Relaxed surfaces of AgPb3Se3Br (Pm-3m)

Miller indices refer to the conventional cell with roughly a = 6.0 Å. A slab's termination, or an adsorbate's site, needn't be the most stable one. Unless it was free, the lattice is the bulk crystal's, which may come from another functional.

A (211) slab (5 Ag, 5 Br, 15 Pb and 15 Se atoms), relaxed in r2SCAN+rVV10 with the first 12 atoms held:
40
Lattice="8.5778 0 0 0 10.5057 0 0 0 26.801" pbc="T T F"
Se 2.144 1.751 12.162
Se 6.433 1.751 12.162
Pb 2.144 7.004 12.162
Pb 6.433 7.004 12.162
Pb 0 0 13.401
Ag 4.289 0 13.401
Se 0 5.253 13.401
Br 4.289 5.253 13.401
Pb 2.144 3.502 14.639
Pb 6.433 3.502 14.639
Se 2.144 8.755 14.639
Se 6.433 8.755 14.639
Pb 1.491 3.232 7.404
Se 2.522 8.158 7.704
Se 0.019 1.133 8.117
Br 4.215 1.972 8.067
Pb 0.264 6.698 8.198
Ag 4.27 6.914 9.037
Pb 2.279 10.398 9.455
Pb 6.301 0.251 9.797
Se 1.495 4.723 9.774
Se 6.203 5.465 9.753
Pb 4.315 3.498 10.693
Br 8.543 8.757 10.772
Se 4.37 8.927 11.272
Ag 8.542 3.255 11.474
Ag 8.542 7.251 15.327
Se 4.37 1.579 15.529
Br 8.543 1.748 16.029
Pb 4.315 7.007 16.108
Se 6.203 5.04 17.048
Se 1.495 5.783 17.027
Pb 6.301 10.255 17.004
Pb 2.279 0.108 17.346
Ag 4.27 3.591 17.764
Pb 0.264 3.808 18.603
Br 4.215 8.534 18.734
Se 0.019 9.373 18.684
Se 2.522 2.348 19.097
Pb 1.491 7.273 19.397

A (211) slab (5 Ag, 5 Br, 15 Pb and 15 Se atoms), relaxed in r2SCAN+rVV10 with the first 16 atoms held:
40
Lattice="8.5778 0 0 0 10.5057 0 0 0 28.0391" pbc="T T F"
Ag 0 3.502 12.162
Pb 4.289 3.502 12.162
Br 0 8.755 12.162
Se 4.289 8.755 12.162
Se 2.144 1.751 13.401
Se 6.433 1.751 13.401
Pb 2.144 7.004 13.401
Pb 6.433 7.004 13.401
Pb 0 0 14.639
Ag 4.289 0 14.639
Se 0 5.253 14.639
Br 4.289 5.253 14.639
Pb 2.144 3.502 15.877
Pb 6.433 3.502 15.877
Se 2.144 8.755 15.877
Se 6.433 8.755 15.877
Pb 4.289 9.914 7.436
Se 2.337 8.447 8.629
Se 6.241 8.447 8.629
Ag 0 9.65 8.623
Br 4.289 1.922 9.408
Pb 0 6.187 9.426
Se 0 1.632 9.658
Ag 4.289 6.845 10.272
Pb 2.168 0.18 10.778
Pb 6.41 0.18 10.778
Se 2.075 5.256 11.078
Se 6.503 5.256 11.078
Ag 0 6.958 16.772
Se 4.289 1.52 17.041
Br 0 1.816 17.335
Pb 4.289 6.95 17.289
Pb 2.232 10.325 18.137
Pb 6.345 10.325 18.137
Se 2.01 5.444 18.245
Se 6.568 5.444 18.245
Se 0 8.626 19.821
Br 4.289 8.619 19.959
Pb 1.867 6.722 20.57
Pb 6.711 6.722 20.57

A (310) slab (6 Ag, 6 Br, 18 Pb and 18 Se atoms), relaxed in r2SCAN+rVV10 with the first 16 atoms held:
48
Lattice="6.0654 0 0 0 19.1806 0 0 0 24.9693" pbc="T T F"
Se 0 4.795 11.046
Pb 3.033 4.795 11.046
Se 0 14.385 11.046
Pb 3.033 14.385 11.046
Ag 0 1.918 12.005
Se 3.033 1.918 12.005
Pb 0 11.508 12.005
Br 3.033 11.508 12.005
Se 0 8.631 12.964
Pb 3.033 8.631 12.964
Se 0 18.222 12.964
Pb 3.033 18.222 12.964
Pb 0 5.754 13.923
Br 3.033 5.754 13.923
Ag 0 15.344 13.923
Se 3.033 15.344 13.923
Pb 3.033 15.627 6.952
Pb 3.033 7.215 7.319
Se 0 15.863 7.302
Se 0 6.948 7.687
Br 3.033 4.055 7.969
Pb 0 4.233 8.307
Se 3.033 13.313 8.291
Ag 0 13.376 8.47
Pb 3.033 10.353 8.729
Se 0 0.97 9.309
Pb 3.033 1.198 9.323
Se 0 10.751 9.276
Pb 0 17.264 9.763
Br 3.033 17.275 9.893
Se 3.033 7.703 10.023
Ag 0 7.935 10.258
Se 0 2.598 14.801
Pb 3.033 2.9 15.129
Pb 3.033 12.166 15.125
Se 0 12.098 15.322
Pb 0 19.023 15.601
Ag 0 9.43 15.673
Se 3.033 9.405 15.694
Br 3.033 19.064 16.015
Se 0 15.854 16.631
Pb 3.033 15.981 16.605
Se 0 6.897 16.662
Ag 0 4.263 16.85
Pb 3.033 6.879 17.424
Se 3.033 4.107 17.596
Pb 0 13.327 17.767
Br 3.033 13.172 18.013

A (100) slab (3 Ag, 3 Br, 9 Pb and 9 Se atoms), relaxed in r2SCAN+rVV10 with the first 8 atoms held:
24
Lattice="6.0654 0 0 0 6.0654 0 0 0 29.5836" pbc="T T F"
Se 0 0 13.275
Pb 3.033 0 13.275
Pb 0 3.033 13.275
Br 3.033 3.033 13.275
Ag 0 0 16.308
Se 3.033 0 16.308
Se 0 3.033 16.308
Pb 3.033 3.033 16.308
Br 3.033 3.033 6.911
Pb 3.033 0 7.38
Pb 0 3.033 7.38
Se 0 0 7.511
Pb 3.033 3.033 10.128
Se 3.033 0 10.151
Se 0 3.033 10.151
Ag 0 0 10.473
Se 0 0 19.19
Pb 3.033 0 19.524
Pb 0 3.033 19.524
Br 3.033 3.033 19.513
Ag 0 0 21.942
Se 3.033 0 22.357
Se 0 3.033 22.357
Pb 3.033 3.033 22.779

A (110) slab (3 Ag, 3 Br, 9 Pb and 9 Se atoms), relaxed in r2SCAN+rVV10 with the first 12 atoms held:
24
Lattice="6.0654 0 0 0 8.5778 0 0 0 27.2867" pbc="T T F"
Se 0 2.144 11.499
Pb 3.033 2.144 11.499
Se 0 6.433 11.499
Pb 3.033 6.433 11.499
Ag 0 0 13.643
Se 3.033 0 13.643
Pb 0 4.289 13.643
Br 3.033 4.289 13.643
Se 0 2.144 15.788
Pb 3.033 2.144 15.788
Se 0 6.433 15.788
Pb 3.033 6.433 15.788
Pb 3.033 5.851 7.312
Se 0 5.95 7.591
Br 3.033 8.516 9.094
Pb 0 8.162 9.278
Se 3.033 4.254 9.461
Ag 0 4.179 9.716
Ag 0 4.179 17.57
Se 3.033 4.254 17.826
Pb 0 8.162 18.009
Br 3.033 8.516 18.193
Se 0 5.95 19.695
Pb 3.033 5.851 19.975
